Relaxed structures from a DFT study of the aqueous cleavage of the Si-O bond of SiH-O at a corner of the cage Si4O6, whose other corners bear H (a cluster model of hydrogen silsesquioxane) by H3PO4; 3 further explicit waters

They can include metastable forms and fragments. Learned potentials proposed many of the starting structures.

The reactants' complex (13 H, 13 O, 1 P and 4 Si atoms, singlet), relaxed in B3LYP-D4 in a continuum of water:
31
pbc="F F F"
O -1.905 0.236 -3.466
Si -1.482 -0.57 -2.065
O -1.52 0.615 -0.904
Si -0.615 1.982 -1.117
O -1.098 2.578 -2.592
Si -1.037 1.572 -3.91
O 0.543 1.059 -3.971
Si 1.17 0.322 -2.625
O 0.126 -0.913 -2.289
O 0.94 1.437 -1.404
O 2.633 1.31 0.775
P 1.754 0.234 1.524
O 2.364 -0.102 2.834
O 0.332 0.903 1.612
O 1.642 -0.981 0.54
O 0.523 -1.356 4.515
O -0.698 -2.034 0.404
O -1.379 -0.726 2.716
H -2.351 -1.709 -1.839
H -0.718 2.973 -0.061
H -1.493 2.194 -5.144
H 2.558 -0.088 -2.767
H 2.24 1.56 -0.093
H -0.712 -3.001 0.463
H -0.395 0.337 2.035
H 1.253 -0.962 3.981
H 0.739 -2.298 4.582
H -1.117 -1.704 1.232
H 0.724 -1.433 0.465
H -2.212 -0.405 3.096
H -0.806 -1.029 3.472

The products' complex (13 H, 13 O, 1 P and 4 Si atoms, singlet), relaxed in B3LYP-D4 in a continuum of water:
31
pbc="F F F"
O -0.694 3.254 -1.097
Si -0.895 2.137 -2.304
O 0.607 1.542 -2.59
Si 1.899 1.374 -1.568
O 1.434 2.071 -0.141
Si -0.004 2.718 0.312
O -1.008 1.515 0.824
Si -2.028 0.561 -0.039
O -1.815 0.951 -1.621
O 2.231 -0.2 -1.33
O 0.833 -1.24 0.62
P -0.431 -2.007 0.414
O -1.647 -1.016 0.185
O -0.414 -2.976 -0.797
O -0.853 -2.908 1.604
O 1.024 0.101 3.035
O 0.83 -2.124 -2.855
O -0.899 -1.653 3.812
H -1.514 2.682 -3.505
H 3.066 2.044 -2.14
H 0.151 3.758 1.32
H -3.417 0.73 0.372
H 1.748 -0.643 -0.569
H 0.236 -1.685 -3.485
H 0.064 -2.632 -1.647
H 1.065 -0.312 2.142
H 1.887 -0.08 3.438
H 1.403 -1.409 -2.499
H -0.91 -2.422 2.521
H -1.735 -1.178 3.942
H -0.214 -0.95 3.646

An intermediate (13 H, 13 O, 1 P and 4 Si atoms, singlet), relaxed in B3LYP-D4 in a continuum of water:
31
pbc="F F F"
O -2.592 1.751 -2.331
Si -1.897 0.281 -2.03
O -0.244 0.589 -2.044
Si 0.329 1.793 -1.029
O -0.558 3.13 -1.4
Si -2.214 2.953 -1.233
O -2.434 2.314 0.237
Si -1.7 0.791 0.846
O -2.242 -0.114 -0.483
O -0.103 1.296 0.48
O -1.21 -3.204 2.193
P -0.381 -2.081 1.435
O 0.999 -2.044 2.198
O -0.252 -2.555 0.021
O -1.063 -0.733 1.659
O 3.348 -0.735 -0.427
O 2.1 0.298 1.794
O 1.342 -1.653 -1.67
H -2.265 -0.74 -3.002
H 1.766 1.989 -1.173
H -2.925 4.196 -1.518
H -2.378 1.019 2.126
H -1.415 -3.011 3.124
H 1.481 -1.161 2.127
H 0.697 -2.057 -0.945
H 3.965 -1.431 -0.15
H 3.003 -0.335 0.408
H 2.482 0.832 2.508
H 1.311 0.785 1.46
H 2.189 -1.304 -1.169
H 0.862 -0.859 -2.012

A reactant or product on its own (7 H, 10 O, 1 P and 4 Si atoms, singlet), relaxed in B3LYP-D4 in a continuum of water:
22
pbc="F F F"
O 1.823 0.891 -1.332
P 1.904 -0.576 -1.463
O 2.667 -1.112 -2.73
O 2.573 -1.174 -0.169
O 0.53 -1.3 -1.659
Si -0.972 -1.426 -0.985
O -0.798 -1.675 0.625
Si -1.33 -0.75 1.886
O -0.229 0.43 2.176
Si -0.092 1.973 1.581
O 1.368 2.236 0.936
O -1.278 2.09 0.428
Si -2.416 1.008 -0.037
O -2.657 0.037 1.284
O -1.765 -0.005 -1.17
H 3.565 -0.756 -2.862
H 2.69 -2.142 -0.142
H -1.64 -2.53 -1.662
H -1.612 -1.561 3.062
H -0.307 2.943 2.654
H 1.608 1.751 0.103
H -3.631 1.648 -0.524
